Relaxed structures: amorphous Hf43Al31Ta26 oxide

A learned potential made each cell by melting and quenching, and DFT then relaxed it at 0 K.

A cell of the glass, with its volume free (Al11Hf15O69Ta9), relaxed in r2SCAN+rVV10:
104
Lattice="10.855 0 0 0 10.855 0 0 0 10.855" pbc="T T T"
O 8.487 6.401 0.071
Al 0.416 8.295 0.153
O 2.046 9.023 0.31
O 0.376 3.89 0.46
O 2.339 5.552 0.487
O 10.065 9.525 0.607
O 5.51 1.455 0.783
O 3.53 3.018 0.996
O 0.032 6.909 1.089
O 4.444 7.842 1.082
O 7.049 9.306 1.068
O 4.873 5.29 1.204
Al 0.681 5.332 1.54
Al 8.697 9.516 1.64
Al 9.073 6.514 1.68
Al 3.257 4.602 1.754
O 3.27 0.259 1.939
O 9.611 2.496 1.895
Ta 3.262 9.261 1.935
O 8.61 0.172 2.382
O 7.308 6.271 2.365
Hf 6.156 8.027 2.448
Hf 4.375 1.856 2.51
O 9.963 5.262 2.612
O 9.053 8.102 2.607
O 1.813 4.917 2.842
O 6.403 3.019 3.008
Hf 5.932 4.958 3.015
O 2.083 8.568 3.132
O 4.776 9.324 3.183
O 0.664 0.824 3.265
O 4.033 4.023 3.305
Ta 9.678 1.283 3.353
O 4.994 6.729 3.581
O 5.583 0.737 3.889
O 7.154 8.801 4.133
O 3.035 1.769 4.191
Al 6.68 2.002 4.384
Al 2.62 4.449 4.472
O 10.829 7.436 4.509
Hf 10.353 5.398 4.556
Ta 9.047 8.386 4.584
O 9.679 10.195 4.565
O 8.259 1.448 4.673
Ta 1.546 0.968 4.99
O 2.844 6.195 5.045
O 0.93 4.044 5.073
O 6.223 5.248 5.087
Hf 1.899 8.075 5.15
O 9.041 4.028 5.223
O 8.57 6.567 5.186
Hf 5.375 9.982 5.209
O 10.539 1.678 5.409
O 1.641 10.072 5.425
O 3.892 8.481 5.514
Ta 4.769 6.671 5.584
O 3.526 3.678 5.813
Al 7.797 5.112 5.884
O 6.097 2.492 5.956
O 4.248 0.393 6.191
Al 4.33 2.145 6.215
Hf 9.021 0.344 6.336
O 6.048 7.887 6.431
O 7.085 10.381 6.458
O 9.142 8.861 6.592
Hf 10.833 3.405 6.814
O 1.618 1.788 6.863
O 10.346 5.41 6.869
O 1.071 7.696 6.958
O 4.453 5.814 7.176
O 8.596 2.028 7.383
Al 3.552 4.355 7.495
O 7.474 4.662 7.535
Hf 7.448 8.578 7.614
O 1.783 4.312 7.678
O 10.442 0.179 7.89
Hf 6.805 2.748 7.882
O 4.532 2.858 7.893
Ta 10.572 6.998 8.017
O 8.531 6.972 8.26
Ta 1.347 1.113 8.682
O 2.292 10.401 8.721
O 0.057 2.922 8.869
O 6.029 1.299 9.1
O 7.739 9.762 9.203
O 0.471 5.965 9.32
O 10.685 8.544 9.318
O 3.691 4.697 9.448
O 3.324 7.583 9.369
Hf 7.59 5.457 9.515
O 2.563 2.282 9.551
O 6.212 3.856 9.682
Hf 1.61 4.309 9.696
O 5.937 6.656 9.676
Al 3.147 9.277 9.728
Hf 9.649 10.38 9.652
Hf 4.645 2.675 10.072
O 8.703 3.765 10.084
O 0.217 0.93 10.32
O 4.652 9.959 10.264
Ta 4.27 6.392 10.437
O 8.525 1.002 10.573
Hf 6.368 10.838 10.566
Ta 9.82 2.531 10.807

A cell of the glass, with its volume free (Al11Hf15O69Ta9), relaxed in r2SCAN+rVV10:
104
Lattice="10.8368 0 0 0 10.8368 0 0 0 10.8368" pbc="T T T"
Hf 6.065 1.611 0.037
Hf 9.226 7.365 0.145
Ta 2.817 10.687 0.118
O 1.429 1.648 0.214
O 7.728 2.812 0.178
O 1.039 4.318 0.191
O 7.246 10.732 0.451
O 4.973 3.304 0.69
O 9.329 5.252 0.655
O 4.843 10.711 0.759
O 4.216 6.481 0.992
O 0.3 6.946 1.061
O 2.657 8.852 1.155
O 8.927 8.598 1.572
Al 8.513 10.262 1.612
O 5.86 8.611 1.681
O 9.988 0.391 1.786
Ta 0.037 4.973 1.813
Ta 0.715 1.362 1.928
O 2.844 3.098 1.908
O 2.442 0.3 2.028
Ta 1.674 7.764 2.228
Al 5.728 10.358 2.274
O 0.049 3.095 2.389
O 6.057 1.452 2.471
Hf 4.757 3.271 2.74
Hf 5.177 6.976 2.66
O 1.559 5.772 2.773
O 6.859 6.023 2.765
O 7.419 10.345 3.108
O 9.739 5.032 3.389
O 0.547 8.599 3.391
O 4.31 5.097 3.52
O 3.201 7.619 3.649
O 4.505 10.24 3.559
Al 3.026 0.522 3.715
O 1.371 1.443 3.769
O 6.678 3.48 3.772
Ta 7.142 1.561 4.177
O 4.103 1.938 4.195
O 8.926 1.946 4.179
Hf 7.912 5.281 4.242
Hf 2.657 5.665 4.533
O 5.541 8.038 4.536
O 8.628 7.28 4.565
Hf 0.043 2.634 4.78
Hf 7.396 8.93 4.764
Al 3.94 9.014 4.779
O 1.736 4.002 5.007
O 2.532 10.171 4.98
Hf 10.432 8.114 5.23
O 9.223 9.741 5.156
O 6.923 10.816 5.455
O 1.226 6.903 5.568
O 6.199 5.603 5.678
O 0.086 0.916 5.827
Al 4.317 1.846 5.991
O 6.289 2.225 5.952
O 8.235 4.132 6.004
Al 1.621 0.122 6.295
O 2.501 1.727 6.295
O 3.389 5.963 6.462
O 10.78 3.33 6.618
O 4.119 8.686 6.597
Al 9.613 10.809 6.574
O 4.332 3.459 6.758
Ta 6.307 4.08 6.814
O 7.049 7.967 6.801
O 0.271 9.573 6.78
O 4.768 0.457 6.91
Hf 5.234 7.026 7.002
O 9.765 7.351 6.987
Hf 2.255 3.545 7.08
O 8.714 1.479 7.169
Al 1.838 6.557 7.202
Al 9.165 3.215 7.388
Hf 6.82 0.523 7.52
O 8.523 9.923 7.767
O 2.335 10.472 7.841
Al 4.083 9.993 7.91
O 1.198 5.154 7.971
O 5.549 5.283 8.1
Ta 8.474 7.96 8.18
O 7.556 3.77 8.285
O 2.066 7.629 8.493
O 5.898 9.912 8.575
Hf 0.978 9.161 8.693
O 1.784 2.857 8.911
O 6.237 1.735 8.964
O 9.824 3.67 9.082
O 8.645 6.223 9.147
O 5.092 7.481 9.08
Al 0.633 4.143 9.296
O 10.065 8.391 9.464
O 3.413 4.554 9.724
O 3.745 9.579 9.684
O 7.55 8.247 10.014
Ta 8.17 4.355 10.079
Hf 4.89 5.777 10.115
O 3.761 1.483 10.209
Hf 5.757 9.09 10.401
O 1.118 10.124 10.404
O 6.703 5.34 10.689
Ta 2.904 3.092 10.81

A cell of the glass, with its volume free (Al11Hf15O69Ta9), relaxed in r2SCAN+rVV10:
104
Lattice="10.8123 0 0 0 10.8123 0 0 0 10.8123" pbc="T T T"
O 3.063 1.79 0.094
Hf 1.467 8.419 0.147
O 3.537 8.042 0.183
Ta 7.89 1.324 0.268
Hf 8.815 8.867 0.313
O 1.322 10.356 0.527
Hf 4.837 0.848 0.8
Al 10.809 0.805 0.764
O 9.569 2.329 0.776
Al 2.609 5.304 0.804
O 1.376 6.522 0.799
Hf 5.383 6.349 0.883
O 9.28 10.744 0.995
O 6.998 2.654 1.247
O 7.198 8.27 1.191
O 6.673 0.125 1.439
O 1.759 3.921 1.427
O 10.45 8.352 1.507
Al 2.453 2.335 1.65
O 0.891 1.648 2.024
O 3.774 5.722 2.035
O 10.142 5.398 2.089
O 4.377 10.078 2.084
Hf 10.543 3.483 2.177
O 6.593 5.136 2.394
O 3.996 1.984 2.466
O 5.314 7.423 2.647
Al 7.321 3.536 2.716
Hf 0.376 6.919 2.663
O 2.323 8.061 2.841
Hf 6.25 9.372 2.762
Al 3.206 9.507 3.268
O 8.946 3.275 3.419
Al 6.63 6.396 3.626
O 7.441 7.989 3.748
O 6.506 2.465 3.9
Hf 3.698 6.656 3.915
O 1.709 5.757 4.002
O 0.558 3.379 4.098
O 3.726 4.267 4.088
O 2.318 10.642 4.174
Hf 4.583 2.47 4.442
O 4.58 8.912 4.434
O 6.481 10.68 4.451
O 10.407 7.039 4.62
O 9.534 9.374 4.599
O 7.89 5.729 4.779
O 5.403 6.046 4.908
O 8.981 1.018 5.059
Ta 2.112 4.113 5.078
Al 7.268 1.419 5.227
O 2.652 2.334 5.341
Hf 8.564 7.665 5.336
Hf 9.869 2.805 5.383
O 4.4 0.747 5.603
Al 0.951 6.574 5.61
O 2.513 7.422 5.59
O 0.484 1.179 5.714
Ta 2.376 0.431 5.978
O 7.969 3.093 6.023
Ta 5.339 9.864 5.993
Ta 10.151 10.415 5.957
O 5.502 3.193 6.193
Hf 6.706 4.843 6.187
O 0.524 4.877 6.227
O 6.979 8.799 6.228
O 1.084 9.718 6.496
O 3.066 4.844 6.58
O 3.507 9.614 6.751
O 6.723 0.685 6.933
Al 2.236 8.335 7.145
O 9.352 8.771 7.074
O 8.268 6.434 7.22
O 0.689 7.263 7.303
O 10.399 2.932 7.52
O 9.329 0.298 7.621
O 5.494 5.909 7.678
O 2.443 1.139 7.783
Al 0.388 4.422 7.986
Hf 7.671 9.814 7.998
O 5.61 9.441 8.1
Hf 6.344 2.472 8.241
O 7.216 4.287 8.2
O 3.337 7.221 8.221
Ta 9.877 7.22 8.332
Ta 3.651 5.034 8.415
Al 9.846 1.684 8.599
O 4.611 3.453 8.623
O 1.877 4.512 8.878
O 10.113 5.471 8.893
Ta 6.951 6.153 8.924
O 2.159 9.203 9.028
O 8.271 2.071 9.27
O 8.123 7.816 9.273
Ta 4.197 8.628 9.297
Hf 2.234 0.485 9.597
O 0.253 1.17 9.761
O 5.625 7.394 9.814
O 10.517 8.276 9.783
O 7.881 10.299 9.895
O 6.021 1.494 10.025
O 4.106 10.449 10.099
O 3.909 5.386 10.397
O 6.894 5.405 10.593
